Relaxed surfaces of LiTi3S6 (P-3m1)

Miller indices refer to the conventional cell with roughly a = 3.4 Å, c = 21.3 Å. A slab's termination, or an adsorbate's site, needn't be the most stable one. Unless it was free, the lattice is the bulk crystal's, which may come from another functional.

A (0001) slab with S added as an adsorbate (4 Li, 25 S and 12 Ti atoms), relaxed in r2SCAN with the first 20 atoms held:
41
Lattice="6.8278 0 0 -3.4139 5.913 0 0 0 29.4053" pbc="T T F"
S 0 1.971 6.06
S 3.414 1.971 6.06
S -1.707 4.928 6.06
S 1.707 4.928 6.06
Ti 0 0 7.436
Ti 3.414 0 7.436
Ti -1.707 2.957 7.436
Ti 1.707 2.957 7.436
S 1.707 0.986 8.941
S 5.121 0.986 8.941
S 0 3.942 8.941
S 3.414 3.942 8.941
Li 0 0 10.59
Li 3.414 0 10.59
Li -1.707 2.957 10.59
Li 1.707 2.957 10.59
S 0 1.971 12.205
S 3.414 1.971 12.205
S -1.707 4.928 12.205
S 1.707 4.928 12.205
Ti 0 0 13.714
Ti 3.414 0 13.713
Ti -1.707 2.958 13.716
Ti 1.706 2.958 13.716
S 1.707 0.985 15.087
S 5.121 0.985 15.087
S 0 3.944 15.087
S 3.414 3.943 15.091
S 3.406 1.844 18.193
S -0.008 1.997 18.172
S -1.64 4.966 18.292
S 1.625 4.966 18.291
Ti 1.81 2.908 19.467
Ti 5.003 2.906 19.467
Ti 3.406 5.88 19.56
Ti -0.008 5.852 20.053
S 1.592 1.07 21.028
S 5.219 1.07 21.028
S -0.008 3.666 20.995
S 3.405 3.907 20.976
S -0.01 5.006 22.452

A (0001) slab with N added as an adsorbate (3 Li, 1 N, 18 S and 9 Ti atoms), relaxed in RPBE with the first 21 atoms held:
31
Lattice="0 5.913 0 -5.1208 2.9565 0 0 0 29.4385" pbc="T T F"
S -1.707 0.986 4.22
S -3.414 3.942 4.22
S 0 3.942 4.22
Ti 0 0 5.656
Ti -1.707 2.957 5.656
Ti -3.414 5.913 5.656
S -3.414 1.971 7.094
S 0 1.971 7.094
S -1.707 4.928 7.094
S -1.707 0.986 11.826
S -3.414 3.942 11.826
S 0 3.942 11.826
Ti 0 0 13.214
Ti -1.707 2.957 13.214
Ti -3.414 5.913 13.214
S -3.414 1.971 14.73
S 0 1.971 14.73
S -1.707 4.928 14.73
Li 0 0 16.332
Li -1.707 2.957 16.332
Li -3.414 5.913 16.332
S -1.73 6.818 18.038
S -5.063 6.959 18.038
S -3.443 3.959 18.068
Ti -1.608 2.9 19.385
Ti -5.073 3.101 19.737
Ti -3.515 5.8 19.737
N -0.274 2.129 20.438
S -1.564 4.87 20.934
S -3.292 7.789 20.934
S -4.483 4.559 21.704

A (0001) slab with H added as an adsorbate (1 H, 3 Li, 18 S and 9 Ti atoms), relaxed in RPBE with the first 21 atoms held:
31
Lattice="0 5.913 0 -5.1208 2.9565 0 0 0 29.4385" pbc="T T F"
S -3.414 1.971 5.958
S 0 1.971 5.958
S -1.707 4.928 5.958
Ti 0 0 7.365
Ti -1.707 2.957 7.365
Ti -3.414 5.913 7.365
S -1.707 0.986 8.892
S -3.414 3.942 8.892
S 0 3.942 8.892
Li 0 0 10.606
Li -1.707 2.957 10.606
Li -3.414 5.913 10.606
S -3.414 1.971 12.208
S 0 1.971 12.208
S -1.707 4.928 12.208
Ti 0 0 13.724
Ti -1.707 2.957 13.724
Ti -3.414 5.913 13.724
S -1.707 0.986 15.113
S -3.414 3.942 15.113
S 0 3.942 15.113
S -0.129 2.101 19.888
S -1.787 4.974 19.892
S -3.591 7.93 19.888
Ti -0.126 0.225 21.295
Ti -1.965 2.953 21.295
Ti -3.414 5.913 21.297
S -0.129 4.016 22.684
S -3.542 4.017 22.795
S -1.835 6.972 22.795
H -0.13 4.017 24.038

A (0001) slab with H added as an adsorbate (1 H, 3 Li, 18 S and 9 Ti atoms), relaxed in RPBE with the first 21 atoms held:
31
Lattice="0 5.913 0 -5.1208 2.9565 0 0 0 29.4385" pbc="T T F"
S -1.707 0.986 4.22
S -3.414 3.942 4.22
S 0 3.942 4.22
Ti 0 0 5.656
Ti -1.707 2.957 5.656
Ti -3.414 5.913 5.656
S -3.414 1.971 7.094
S 0 1.971 7.094
S -1.707 4.928 7.094
S -1.707 0.986 11.826
S -3.414 3.942 11.826
S 0 3.942 11.826
Ti 0 0 13.214
Ti -1.707 2.957 13.214
Ti -3.414 5.913 13.214
S -3.414 1.971 14.73
S 0 1.971 14.73
S -1.707 4.928 14.73
Li 0 0 16.332
Li -1.707 2.957 16.332
Li -3.414 5.913 16.332
S -3.38 3.962 18.052
S -0.034 3.962 18.053
S -1.707 6.86 18.052
Ti -1.707 2.818 19.55
Ti -5.001 3.026 19.55
Ti -3.534 5.982 19.55
S -1.707 4.928 20.884
S -3.414 1.971 21.025
S 0 1.971 21.025
H -1.708 4.928 22.24

A (0001) slab with OH added as an adsorbate (1 H, 3 Li, 1 O, 18 S and 9 Ti atoms), relaxed in RPBE with the first 21 atoms held:
32
Lattice="0 5.913 0 -5.1208 2.9565 0 0 0 29.4385" pbc="T T F"
S -1.707 0.986 4.22
S -3.414 3.942 4.22
S 0 3.942 4.22
Ti 0 0 5.656
Ti -1.707 2.957 5.656
Ti -3.414 5.913 5.656
S -3.414 1.971 7.094
S 0 1.971 7.094
S -1.707 4.928 7.094
S -1.707 0.986 11.826
S -3.414 3.942 11.826
S 0 3.942 11.826
Ti 0 0 13.214
Ti -1.707 2.957 13.214
Ti -3.414 5.913 13.214
S -3.414 1.971 14.73
S 0 1.971 14.73
S -1.707 4.928 14.73
Li 0 0 16.332
Li -1.707 2.957 16.332
Li -3.414 5.913 16.332
S -3.409 3.939 18.033
S -5.12 6.906 18.033
S -1.716 6.893 18.034
Ti -0.001 0.038 19.561
Ti -1.673 2.932 19.558
Ti -3.457 5.884 19.571
S -1.706 4.925 20.944
S -3.415 7.884 20.946
S -0.001 1.98 20.976
O -5.076 4.973 22.706
H -0.848 1.74 22.997

A (0001) slab with OH added as an adsorbate (1 H, 3 Li, 1 O, 18 S and 9 Ti atoms), relaxed in RPBE with the first 21 atoms held:
32
Lattice="0 5.913 0 -5.1208 2.9565 0 0 0 29.4385" pbc="T T F"
S -3.414 1.971 5.958
S 0 1.971 5.958
S -1.707 4.928 5.958
Ti 0 0 7.365
Ti -1.707 2.957 7.365
Ti -3.414 5.913 7.365
S -1.707 0.986 8.892
S -3.414 3.942 8.892
S 0 3.942 8.892
Li 0 0 10.606
Li -1.707 2.957 10.606
Li -3.414 5.913 10.606
S -3.414 1.971 12.208
S 0 1.971 12.208
S -1.707 4.928 12.208
Ti 0 0 13.724
Ti -1.707 2.957 13.724
Ti -3.414 5.913 13.724
S -1.707 0.986 15.113
S -3.414 3.942 15.113
S 0 3.942 15.113
S -0.269 2.005 19.9
S -2.057 4.95 19.905
S -3.713 7.98 19.898
Ti -1.897 2.946 21.324
Ti -0.409 5.903 21.298
Ti -3.718 6.097 21.31
S -3.727 3.99 22.659
S -0.298 3.998 22.807
S -2.004 6.947 22.811
O -3.746 3.954 24.341
H -4.69 4.02 24.594

A (0001) slab with N added as an adsorbate (4 Li, 1 N, 24 S and 12 Ti atoms), relaxed in r2SCAN with the first 20 atoms held:
41
Lattice="6.8278 0 0 -3.4139 5.913 0 0 0 29.4053" pbc="T T F"
S 1.707 0.986 5.899
S 5.121 0.986 5.899
S 0 3.942 5.899
S 3.414 3.942 5.899
Ti 0 0 7.303
Ti 3.414 0 7.303
Ti -1.707 2.957 7.303
Ti 1.707 2.957 7.303
S 0 1.971 8.712
S 3.414 1.971 8.712
S -1.707 4.928 8.712
S 1.707 4.928 8.712
S 1.707 0.986 11.826
S 5.121 0.986 11.826
S 0 3.942 11.826
S 3.414 3.942 11.826
Ti 0 0 13.196
Ti 3.414 0 13.196
Ti -1.707 2.957 13.196
Ti 1.707 2.957 13.196
S -0.002 1.97 14.691
S 3.416 1.973 14.707
S -1.708 4.927 14.704
S 1.71 4.929 14.707
Li 1.673 2.937 16.344
Li -0.001 0.012 16.384
Li 3.431 0.01 16.353
Li -1.697 2.949 16.384
S 1.68 0.998 17.937
S -0.002 3.912 17.937
S 5.207 1.035 18.036
S 3.39 3.929 18.033
Ti 3.515 0.059 19.374
Ti 1.651 2.924 19.458
Ti -1.759 3.099 19.663
Ti -3.317 5.796 19.663
N -1.504 5.045 20.093
S 3.315 1.859 20.843
S 1.561 4.898 20.843
S -0.021 1.959 20.905
S -2.217 4.633 21.552

A (0001) slab (4 Li, 24 S and 12 Ti atoms), relaxed in r2SCAN with the first 20 atoms held:
40
Lattice="6.8278 0 0 -3.4139 5.913 0 0 0 29.4053" pbc="T T F"
S 1.707 0.986 5.899
S 5.121 0.986 5.899
S 0 3.942 5.899
S 3.414 3.942 5.899
Ti 0 0 7.303
Ti 3.414 0 7.303
Ti -1.707 2.957 7.303
Ti 1.707 2.957 7.303
S 0 1.971 8.712
S 3.414 1.971 8.712
S -1.707 4.928 8.712
S 1.707 4.928 8.712
S 1.707 0.986 11.826
S 5.121 0.986 11.826
S 0 3.942 11.826
S 3.414 3.942 11.826
Ti 0 0 13.196
Ti 3.414 0 13.196
Ti -1.707 2.957 13.196
Ti 1.707 2.957 13.196
S -0.002 1.97 14.705
S 3.412 1.97 14.705
S -1.709 4.927 14.704
S 1.705 4.927 14.705
Li 1.7 2.952 16.339
Li 5.113 2.951 16.337
Li -0.006 5.91 16.338
Li 3.406 5.909 16.337
S 1.697 0.979 17.977
S 5.11 0.979 17.977
S -0.011 3.936 17.977
S 3.403 3.936 17.976
Ti 1.694 2.949 19.482
Ti 5.109 2.951 19.481
Ti -0.01 5.907 19.482
Ti 3.403 5.906 19.481
S -0.011 1.964 20.857
S 3.403 1.965 20.857
S -1.718 4.921 20.856
S 1.697 4.921 20.857

A (0001) slab with Cl added as an adsorbate (1 Cl, 4 Li, 24 S and 12 Ti atoms), relaxed in r2SCAN with the first 20 atoms held:
41
Lattice="6.8278 0 0 -3.4139 5.913 0 0 0 29.4053" pbc="T T F"
S 1.707 0.986 5.899
S 5.121 0.986 5.899
S 0 3.942 5.899
S 3.414 3.942 5.899
Ti 0 0 7.303
Ti 3.414 0 7.303
Ti -1.707 2.957 7.303
Ti 1.707 2.957 7.303
S 0 1.971 8.712
S 3.414 1.971 8.712
S -1.707 4.928 8.712
S 1.707 4.928 8.712
S 1.707 0.986 11.826
S 5.121 0.986 11.826
S 0 3.942 11.826
S 3.414 3.942 11.826
Ti 0 0 13.196
Ti 3.414 0 13.196
Ti -1.707 2.957 13.196
Ti 1.707 2.957 13.196
S 0 1.97 14.702
S 3.414 1.971 14.706
S -1.707 4.928 14.702
S 1.707 4.928 14.702
Li 0 0 16.347
Li -1.69 2.967 16.359
Li 1.69 2.967 16.359
Li 0 5.893 16.359
S 1.7 0.982 17.978
S 5.127 0.982 17.978
S 0 3.942 17.984
S 3.414 3.95 17.978
Ti 0 0 19.507
Ti 3.414 0.022 19.484
Ti 1.726 2.946 19.484
Ti 5.102 2.946 19.484
S 3.414 1.971 20.846
S 0 1.972 20.852
S -1.706 4.927 20.852
S 1.706 4.927 20.852
Cl 3.414 1.971 23.026

A (0001) slab with Cl added as an adsorbate (1 Cl, 4 Li, 24 S and 12 Ti atoms), relaxed in r2SCAN with the first 20 atoms held:
41
Lattice="6.8278 0 0 -3.4139 5.913 0 0 0 29.4053" pbc="T T F"
S 0 1.971 6.06
S 3.414 1.971 6.06
S -1.707 4.928 6.06
S 1.707 4.928 6.06
Ti 0 0 7.436
Ti 3.414 0 7.436
Ti -1.707 2.957 7.436
Ti 1.707 2.957 7.436
S 1.707 0.986 8.941
S 5.121 0.986 8.941
S 0 3.942 8.941
S 3.414 3.942 8.941
Li 0 0 10.59
Li 3.414 0 10.59
Li -1.707 2.957 10.59
Li 1.707 2.957 10.59
S 0 1.971 12.205
S 3.414 1.971 12.205
S -1.707 4.928 12.205
S 1.707 4.928 12.205
Ti 0.001 0 13.715
Ti 3.414 0 13.715
Ti -1.707 2.956 13.716
Ti 1.707 2.956 13.715
S 1.707 0.985 15.087
S 5.121 0.986 15.089
S 0 3.942 15.089
S 3.414 3.942 15.089
S 1.68 4.943 18.132
S -0.016 1.98 18.233
S 3.377 1.981 18.233
S -1.734 4.955 18.233
Ti 5.094 2.972 19.573
Ti 1.681 3.056 19.609
Ti 0.046 5.886 19.609
Ti 3.315 5.886 19.609
S 1.681 1 20.949
S 5.094 0.997 21.031
S -0.023 3.959 21.031
S 3.384 3.959 21.031
Cl 1.686 0.997 23.004

A (0001) slab with S6Ti3 beyond the crystal's formula (1 Li, 12 S and 6 Ti atoms), relaxed in r2SCAN+rVV10:
19
Lattice="3.4139 0 0 -1.7069 2.9565 0 0 0 46.7105" pbc="T T F"
S 0 1.971 7.377
Ti 0 0 8.783
S 1.707 0.986 10.187
S 0 1.971 13.128
Ti 0 0 14.529
S 1.707 0.986 15.939
S 0 1.971 18.856
Ti 0 0 20.228
S 1.707 0.986 21.734
Li 0 0 23.355
S 0 1.971 24.976
Ti 0 0 26.483
S 1.707 0.986 27.854
S 0 1.971 30.772
Ti 0 0 32.182
S 1.707 0.986 33.583
S 0 1.971 36.524
Ti 0 0 37.928
S 1.707 0.986 39.334

A (0001) slab with S2Ti beyond the crystal's formula (1 Li, 8 S and 4 Ti atoms), relaxed in r2SCAN+rVV10:
13
Lattice="3.4139 0 0 -1.7069 2.9565 0 0 0 35.1376" pbc="T T F"
S 0 1.971 7.344
Ti 0 0 8.747
S 1.707 0.986 10.155
S 0 1.971 13.069
Ti 0 0 14.44
S 1.707 0.986 15.947
Li 0 0 17.569
S 0 1.971 19.191
Ti 0 0 20.698
S 1.707 0.986 22.068
S 0 1.971 24.983
Ti 0 0 26.39
S 1.707 0.986 27.794

A (0001) slab with LiS4Ti2 beyond the crystal's formula (2 Li, 10 S and 5 Ti atoms), relaxed in r2SCAN+rVV10:
17
Lattice="3.4139 0 0 -1.7069 2.9565 0 0 0 41.3289" pbc="T T F"
S 0 1.971 7.345
Ti 0 0 8.721
S 1.707 0.986 10.225
Li 0 0 11.849
S 0 1.971 13.471
Ti 0 0 14.977
S 1.707 0.986 16.348
S 0 1.971 19.259
Ti 0 0 20.664
S 1.707 0.986 22.07
S 0 1.971 24.981
Ti 0 0 26.352
S 1.707 0.986 27.858
Li 0 0 29.48
S 0 1.971 31.104
Ti 0 0 32.608
S 1.707 0.986 33.984

A (0001) slab (1 Li, 6 S and 3 Ti atoms), relaxed in r2SCAN+rVV10 with the first 3 atoms held:
10
Lattice="3.4139 0 0 -1.7069 2.9565 0 0 0 29.4198" pbc="T T F"
S 0 1.971 13.473
Ti 0 0 14.978
S 1.707 0.986 16.352
S 0 1.971 7.346
Ti 0 0 8.722
S 1.707 0.986 10.226
Li 0 0 11.851
S 0 1.971 19.265
Ti 0 0 20.673
S 1.707 0.986 22.076
